Relaxed crystal structures

YbH2 (Pnma), relaxed in r2SCAN:
{"group": "Pnma", "cell": {"a": 5.735, "b": 3.47, "c": 6.611}, "sites": [["Yb", "4c", 0.2422, 0.25, 0.1134], ["H", "4c", 0.3576, 0.25, 0.4301], ["H", "4c", 0.4696, 0.25, 0.8214]]}

NaBH4 (Pnma), relaxed in r2SCAN:
{"group": "Pnma", "cell": {"a": 8.22, "b": 4.326, "c": 6.006}, "sites": [["Na", "4c", 0.1328, 0.25, 0.237], ["B", "4c", 0.1082, 0.25, 0.735], ["H", "4c", 0.2245, 0.25, 0.6093], ["H", "4c", 0.4819, 0.25, 0.8714], ["H", "8d", 0.1149, 0.021, 0.8529]]}
